Relaxed structures: HfNbCr4

Superlattices of HfNbCr4 and HfTaCr4 were built with (001) interfaces. Each has n planes of Nb and then n of Ta, and n was varied. Each stands free: its atoms and lattice relaxed, so the two kinds of layer share one in-plane lattice. The two pure crystals are given unstrained, in the same structure.

HfNbCr4 (F-43m), relaxed in PBEsol:
{"group": "F-43m", "cell": {"a": 6.935}, "sites": [["Cr", "16e", 0.1248, 0.1248, 0.6248], ["Hf", "4a", 0, 0, 0], ["Nb", "4c", 0.25, 0.25, 0.25]]}

HfNbCr4 (F-43m), relaxed in HSE06:
{"group": "F-43m", "cell": {"a": 6.944}, "sites": [["Cr", "16e", 0.1248, 0.1248, 0.6248], ["Hf", "4a", 0, 0, 0], ["Nb", "4c", 0.25, 0.25, 0.25]]}

Hf2TaNbCr8 (P-4m2), 1 + 1 superlattice, relaxed in PBEsol:
{"group": "P-4m2", "cell": {"a": 4.902, "c": 6.932}, "sites": [["Cr", "4j", 0, 0.2508, 0.6246], ["Cr", "4k", 0.2499, 0.5, 0.8741], ["Hf", "2g", 0, 0.5, 0.2496], ["Nb", "1a", 0, 0, 0], ["Ta", "1c", 0.5, 0.5, 0.5]]}

Hf2TaNbCr8 (P-4m2), 1 + 1 superlattice, relaxed in HSE06:
{"group": "P-4m2", "cell": {"a": 4.915, "c": 6.925}, "sites": [["Cr", "4j", 0, 0.2507, 0.6247], ["Cr", "4k", 0.2499, 0.5, 0.8741], ["Hf", "2g", 0, 0.5, 0.2496], ["Nb", "1a", 0, 0, 0], ["Ta", "1c", 0.5, 0.5, 0.5]]}

Hf2TaNbCr8 (P-4m2), 2 + 2 superlattice, relaxed in r2SCAN:
{"group": "P-4m2", "cell": {"a": 4.933, "c": 13.947}, "sites": [["Cr", "4j", 0, 0.2496, 0.9375], ["Cr", "4j", 0, 0.2496, 0.4377], ["Cr", "4k", 0.2499, 0.5, 0.8119], ["Cr", "4k", 0.2509, 0.5, 0.3129], ["Hf", "1b", 0.5, 0.5, 0], ["Hf", "1c", 0.5, 0.5, 0.5], ["Hf", "2e", 0, 0, 0.2502], ["Nb", "2g", 0, 0.5, 0.1252], ["Ta", "2g", 0, 0.5, 0.6248]]}

Hf2TaNbCr8 (P-4m2), 2 + 2 superlattice, relaxed in PBEsol:
{"group": "P-4m2", "cell": {"a": 4.902, "c": 13.865}, "sites": [["Cr", "4j", 0, 0.2495, 0.9376], ["Cr", "4j", 0, 0.2496, 0.4377], ["Cr", "4k", 0.2501, 0.5, 0.812], ["Cr", "4k", 0.2508, 0.5, 0.3128], ["Hf", "1b", 0.5, 0.5, 0], ["Hf", "1c", 0.5, 0.5, 0.5], ["Hf", "2e", 0, 0, 0.2501], ["Nb", "2g", 0, 0.5, 0.1252], ["Ta", "2g", 0, 0.5, 0.6248]]}

Hf2TaNbCr8 (P-4m2), 2 + 2 superlattice, relaxed in HSE06:
{"group": "P-4m2", "cell": {"a": 4.915, "c": 13.851}, "sites": [["Cr", "4j", 0, 0.2496, 0.9377], ["Cr", "4j", 0, 0.2497, 0.4377], ["Cr", "4k", 0.25, 0.5, 0.812], ["Cr", "4k", 0.2507, 0.5, 0.3127], ["Hf", "1b", 0.5, 0.5, 0], ["Hf", "1c", 0.5, 0.5, 0.5], ["Hf", "2e", 0, 0, 0.25], ["Nb", "2g", 0, 0.5, 0.1252], ["Ta", "2g", 0, 0.5, 0.6248]]}

HfTaCr4 (F-43m), relaxed in PBEsol:
{"group": "F-43m", "cell": {"a": 6.928}, "sites": [["Cr", "16e", 0.1248, 0.1248, 0.6248], ["Hf", "4a", 0, 0, 0], ["Ta", "4c", 0.25, 0.25, 0.25]]}

HfTaCr4 (F-43m), relaxed in HSE06:
{"group": "F-43m", "cell": {"a": 6.94}, "sites": [["Cr", "16e", 0.1248, 0.1248, 0.6248], ["Hf", "4a", 0, 0, 0], ["Ta", "4c", 0.25, 0.25, 0.25]]}
